Relaxed surfaces of ClNa4 (R-3m)

Miller indices refer to the conventional cell with roughly a = 3.8 Å, c = 37.8 Å. A slab's termination, or an adsorbate's site, needn't be the most stable one. Unless it was free, the lattice is the bulk crystal's, which may come from another functional.

A (0001) slab (1 Cl and 4 Na atoms), relaxed in r2SCAN with the first 2 atoms held:
5
Lattice="3.8153 0 0 -1.9076 3.3041 0 0 0 24.6845" pbc="T T F"
Na 1.908 1.101 10.603
Na 0 2.203 13.833
Na 0 0 7.667
Cl 0 0 15.583
Na 1.908 1.101 17.28

A (0001) slab (1 Cl and 4 Na atoms), relaxed in r2SCAN:
5
Lattice="3.8153 0 0 -1.9076 3.3041 0 0 0 24.7214" pbc="T T F"
Na 0 0 7.533
Na 1.908 1.101 10.645
Cl 0 2.203 12.361
Na 0 0 14.076
Na 1.908 1.101 17.189

A (01-15) slab (5 Cl and 20 Na atoms), relaxed in r2SCAN:
25
Lattice="3.8153 0 0 1.9076 14.2053 0 0 0 27.6993" pbc="T T F"
Na 3.815 13.677 7.514
Cl 1.908 11.677 7.613
Na 3.815 2.801 7.945
Na 1.908 6.201 8.145
Na 3.815 9.754 8.062
Na 1.908 12.412 10.376
Na 1.908 1.531 10.78
Cl 3.815 10.42 10.784
Na 3.815 4.915 11.051
Na 1.908 8.391 11.136
Na 3.815 11.108 13.504
Na 3.815 0.317 13.72
Cl 1.908 9.082 13.85
Na 1.908 3.641 13.979
Na 3.815 7.056 14.195
Na 1.908 9.772 16.563
Na 3.815 13.249 16.648
Na 3.815 2.427 16.92
Cl 3.815 7.743 16.916
Na 1.908 5.751 17.323
Na 3.815 8.41 19.637
Na 1.908 11.962 19.554
Na 1.908 1.157 19.755
Cl 1.908 6.486 20.087
Na 3.815 4.486 20.185

A (01-18) slab (12 Cl and 48 Na atoms), relaxed in r2SCAN:
60
Lattice="3.8153 0 0 0 31.5657 0 0 0 31.3617" pbc="T T F"
Cl 1.908 22.026 7.578
Na 0 20.132 7.831
Na 0 24.087 7.793
Na 1.908 27.416 8.616
Na 1.908 11.666 8.885
Na 0 30.994 9.252
Na 0 15.172 9.447
Na 1.908 3.118 9.722
Cl 0 5.108 9.684
Na 1.908 7.134 9.875
Cl 0 20.346 10.55
Na 1.908 22.404 10.471
Na 1.908 18.261 10.562
Na 0 25.678 11.245
Na 0 9.978 11.475
Na 1.908 29.112 11.906
Na 1.908 13.29 12.173
Na 0 1.115 12.469
Cl 1.908 3.174 12.507
Na 0 5.22 12.523
Na 0 16.415 13.291
Cl 1.908 18.475 13.333
Na 0 20.544 13.347
Na 1.908 8.178 13.946
Na 1.908 23.927 13.988
Na 0 27.299 14.612
Na 0 11.459 14.85
Na 1.908 30.768 15.234
Cl 0 1.268 15.27
Na 1.908 3.323 15.311
Na 1.908 14.512 16.051
Cl 0 16.567 16.092
Na 1.908 18.633 16.127
Na 0 6.376 16.512
Na 0 22.102 16.75
Na 1.908 9.657 17.416
Na 1.908 25.474 17.373
Na 0 28.856 18.015
Cl 1.908 30.926 18.029
Na 0 1.42 18.07
Na 0 12.615 18.839
Cl 1.908 14.661 18.854
Na 0 16.72 18.893
Na 1.908 4.545 19.189
Na 1.908 20.289 19.455
Na 0 7.857 19.887
Na 0 23.722 20.117
Cl 0 29.055 20.812
Na 1.908 31.139 20.8
Na 1.908 26.996 20.891
Na 1.908 10.7 21.487
Na 1.908 14.717 21.639
Cl 0 12.727 21.678
Na 0 2.662 21.915
Na 0 18.407 22.109
Na 1.908 6.169 22.477
Na 1.908 21.984 22.745
Na 0 29.269 23.531
Na 0 25.314 23.569
Cl 1.908 27.375 23.783

A (01-12) slab (5 Cl and 20 Na atoms), relaxed in r2SCAN:
25
Lattice="3.8153 0 0 0 13.2784 0 0 0 30.5554" pbc="T T F"
Na 0 4.158 7.853
Na 1.908 0.901 8.052
Cl 0 12.271 8.619
Na 1.908 10.472 9.457
Na 0 6.994 10.244
Na 1.908 3.604 10.895
Na 0 0.264 11.175
Cl 1.908 11.681 11.98
Na 0 9.787 12.776
Na 1.908 6.404 13.42
Na 0 3.06 13.997
Na 1.908 12.977 14.472
Cl 0 11.086 15.278
Na 1.908 9.195 16.083
Na 0 5.834 16.558
Na 1.908 2.489 17.135
Na 0 12.385 17.779
Cl 1.908 10.49 18.576
Na 0 8.629 19.381
Na 1.908 5.29 19.66
Na 0 1.9 20.312
Na 1.908 11.7 21.098
Cl 0 9.9 21.936
Na 1.908 7.992 22.504
Na 0 4.736 22.702
